Relaxed structures: Ima2 Ca2Ga2O5(010) on P-43m Cu3VS4(110)

1 cell of Ca2Ga2O5(010) on 2 of Cu3VS4(110), with [001] along [001]; the film is strained by +3.7% and −0.1% in the plane and −1.6% along its normal. The learned potential PET-MAD placed the film on the substrate, for up to three pairs of terminations. DFT then relaxed up to 6 Å on each side of the interface, with the rest of the substrate held and the rest of the film rigid, and the same atoms of each slab alone.

The strained slab of Ima2 Ca2Ga2O5(010) alone (28 Ca, 28 Ga and 70 O atoms), relaxed in r2SCAN+rVV10:
126
Lattice="5.3421 0 0 0 15.1098 0 0 0 32" pbc="T T F"
O 2.225 7.088 6.75
O 2.159 14.562 6.744
O 1.664 10.865 7.202
O 4.049 1.581 7.488
O 4.08 4.868 7.484
Ga 3.381 10.921 7.634
Ca 1.043 1.125 7.684
Ca 1.05 5.4 7.679
Ga 3.6 6.723 7.842
Ca 1.034 8.811 7.787
Ca 1.011 12.895 7.815
Ga 3.581 14.763 7.847
O 4.011 12.562 8.035
Ga 3.585 3.224 8.135
O 4.114 9.378 8.118
O 1.694 3.267 8.412
O 5.185 6.965 8.864
O 5.184 14.733 8.962
O 2.549 6.731 9.39
O 2.54 14.861 9.395
O 4.304 3.249 9.875
Ga 0.847 3.259 10.136
O 1.291 9.158 10.149
O 1.274 12.45 10.148
Ca 3.738 8.672 10.297
Ca 3.715 12.986 10.367
Ga 1.109 7.092 10.515
Ga 1.093 14.554 10.515
Ca 3.772 1.147 10.688
Ca 3.785 5.355 10.707
O 1.174 1.63 10.881
O 1.119 4.907 10.864
Ga 0.854 10.806 10.866
O 4.313 10.816 11.162
O 5.014 7.22 11.748
O 5.027 14.413 11.783
O 2.339 7.223 12.004
O 2.347 14.386 11.995
O 1.622 10.813 12.603
O 3.914 1.621 12.897
O 3.909 4.895 12.896
Ga 3.505 10.812 12.887
Ca 1.023 1.114 13.127
Ca 1.023 5.402 13.127
Ga 3.753 7.033 13.253
Ga 3.753 14.591 13.253
Ca 1.022 8.668 13.378
Ca 1.023 12.958 13.378
Ga 3.505 3.258 13.62
O 3.916 9.177 13.61
O 3.909 12.45 13.611
O 1.622 3.258 13.904
O 2.404 6.848 14.602
O 5.075 6.848 14.643
O 2.405 14.777 14.604
O 5.076 14.777 14.642
O 4.293 3.258 15.342
Ga 0.834 3.258 15.626
O 1.243 9.176 15.636
O 1.238 12.45 15.635
Ca 3.694 8.668 15.867
Ca 3.694 12.957 15.867
Ga 1.082 7.036 15.993
Ga 1.082 14.588 15.993
Ca 3.693 1.113 16.117
Ca 3.694 5.403 16.118
O 1.245 1.622 16.35
O 1.238 4.895 16.35
Ga 0.834 10.812 16.36
O 4.293 10.813 16.643
O 5.077 7.222 17.343
O 5.075 14.403 17.342
O 2.405 7.223 17.381
O 2.404 14.403 17.383
O 1.622 10.813 18.082
O 3.914 1.621 18.376
O 3.909 4.895 18.375
Ga 3.505 10.812 18.366
Ca 1.023 1.114 18.607
Ca 1.023 5.402 18.607
Ga 3.753 7.033 18.732
Ga 3.753 14.591 18.732
Ca 1.022 8.668 18.857
Ca 1.023 12.958 18.857
Ga 3.505 3.258 19.099
O 3.916 9.177 19.089
O 3.909 12.45 19.09
O 1.622 3.258 19.383
O 2.404 6.848 20.081
O 5.075 6.848 20.122
O 2.405 14.777 20.083
O 5.076 14.777 20.121
O 4.301 3.258 20.831
Ga 0.843 3.258 21.121
O 1.144 9.178 21.106
O 1.14 12.448 21.104
Ca 3.733 8.704 21.292
Ca 3.737 12.924 21.293
Ga 1.076 6.992 21.472
Ga 1.077 14.633 21.472
Ca 3.717 1.091 21.662
Ca 3.718 5.426 21.666
O 1.258 1.604 21.834
O 1.254 4.913 21.834
Ga 0.829 10.813 21.841
O 4.288 10.813 22.112
O 2.481 7.346 22.64
O 2.481 14.278 22.64
O 5.126 7.158 23.024
O 5.128 14.465 23.021
O 1.682 10.814 23.573
O 4.049 1.656 23.916
O 4.05 4.851 23.916
Ga 3.569 10.816 23.855
Ca 1.012 1.208 24.181
Ca 1.012 5.309 24.183
Ga 3.564 7.302 24.159
Ga 3.565 14.332 24.157
Ca 1.021 8.676 24.282
Ca 1.022 12.953 24.288
Ga 3.369 3.254 24.354
O 4.062 9.176 24.523
O 4.06 12.452 24.529
O 1.642 3.257 24.766
O 2.169 7.006 25.265
O 2.17 14.624 25.265
